Relaxed point defects in KC2B4N3 (Cmcm)

Each is one defect in a periodic cell, named by the atoms that it adds and removes. Nearby atoms may have rearranged, and its site needn't be the most stable one. Unless it was free, the lattice is the bulk crystal's, which may come from another functional.

One N vacancy (B48C24K12N35, net moment 1 μB), relaxed in r2SCAN:
119
Lattice="0 0 10.7529 0 13.2406 0 -11.4726 -19.861 0" pbc="T T T"
K -7.635 -1.962 0.008
K -3.837 4.659 0.008
K 0 11.34 0.008
N -10.204 -17.122 2.688
C -8.903 -14.877 2.688
B -10.223 -14.114 2.688
C -7.643 -12.748 2.688
N -10.248 -12.621 2.688
B -8.941 -11.989 2.688
N -8.935 -10.523 2.688
N -6.376 -10.514 2.688
B -10.227 -9.832 2.688
B -7.652 -9.762 2.688
C -10.262 -8.33 2.688
N -7.656 -8.305 2.688
C -5.067 -8.284 2.688
B -8.927 -7.573 2.688
B -6.388 -7.545 2.688
N -8.907 -6.098 2.688
N -6.413 -6.081 2.688
C -3.83 -6.128 2.688
B -10.176 -5.372 2.688
B -7.662 -5.371 2.688
B -5.135 -5.373 2.688
N -7.66 -3.917 2.688
N -5.097 -3.893 2.688
N -2.538 -3.903 2.688
B -8.921 -3.152 2.688
B -6.39 -3.17 2.688
B -3.821 -3.141 2.688
C -6.406 -1.664 2.688
N -3.816 -1.685 2.688
C -1.211 -1.71 2.688
B -2.546 -0.952 2.688
C -7.648 -0.941 2.688
B -5.084 -0.925 2.688
N -5.059 0.54 2.688
N -2.566 0.523 2.688
C 0 0.485 2.688
B -6.338 1.247 2.688
B -3.81 1.249 2.688
B -1.296 1.248 2.688
N -3.813 2.703 2.688
N -1.268 2.739 2.688
B -5.083 3.45 2.688
B -2.552 3.469 2.688
B 0 3.504 2.688
C -2.569 4.983 2.688
N 0 4.979 2.688
C -3.825 5.679 2.688
B -1.25 5.747 2.688
N -1.225 7.24 2.688
B -2.531 7.872 2.688
B 0 8.02 2.688
B -1.245 10.029 2.688
C 0 12.286 2.688
K -7.718 -11.1 5.395
K -3.755 -4.48 5.395
K -7.635 -1.962 5.369
K 0 2.161 5.397
K -3.837 4.659 5.369
K 0 11.34 5.368
B -10.21 -16.532 8.065
B -8.952 -14.327 8.065
N -10.228 -13.621 8.065
B -10.21 -12.156 8.065
C -7.649 -12.133 8.065
C -8.892 -11.416 8.065
B -8.912 -9.911 8.065
B -6.387 -9.912 8.065
N -10.199 -9.187 8.065
N -7.649 -9.161 8.065
B -10.169 -7.707 8.065
B -7.648 -7.715 8.065
B -5.127 -7.707 8.065
N -8.893 -7.001 8.065
N -6.404 -7.001 8.065
B -8.912 -5.536 8.065
B -6.383 -5.536 8.065
C -3.823 -5.513 8.065
C -10.23 -4.796 8.065
N -7.648 -4.784 8.065
C -5.066 -4.796 8.065
B -7.648 -3.323 8.065
B -5.086 -3.292 8.065
B -2.56 -3.291 8.065
N -8.921 -2.568 8.065
N -6.375 -2.568 8.065
N -3.823 -2.54 8.065
B -6.345 -1.087 8.065
B -3.824 -1.095 8.065
B -1.303 -1.087 8.065
N -5.069 -0.381 8.065
N -2.58 -0.38 8.065
C -7.649 -0.33 8.065
B -5.089 1.084 8.065
B -2.561 1.084 8.065
C 0 1.107 8.065
C -6.407 1.825 8.065
N -3.825 1.836 8.065
C -1.243 1.825 8.065
B -3.825 3.297 8.065
B -1.263 3.329 8.065
N -5.098 4.052 8.065
N -2.551 4.052 8.065
N 0 4.08 8.065
B -2.521 5.534 8.065
B 0 5.526 8.065
N -1.244 6.24 8.065
C -3.824 6.291 8.065
B -1.263 7.705 8.065
C -2.58 8.445 8.065
N 0 8.457 8.065
B 0 9.918 8.065
N -1.273 10.674 8.065
C 0 12.912 8.065
K -7.718 -11.1 10.734
K -3.755 -4.48 10.734
K 0 2.161 10.732
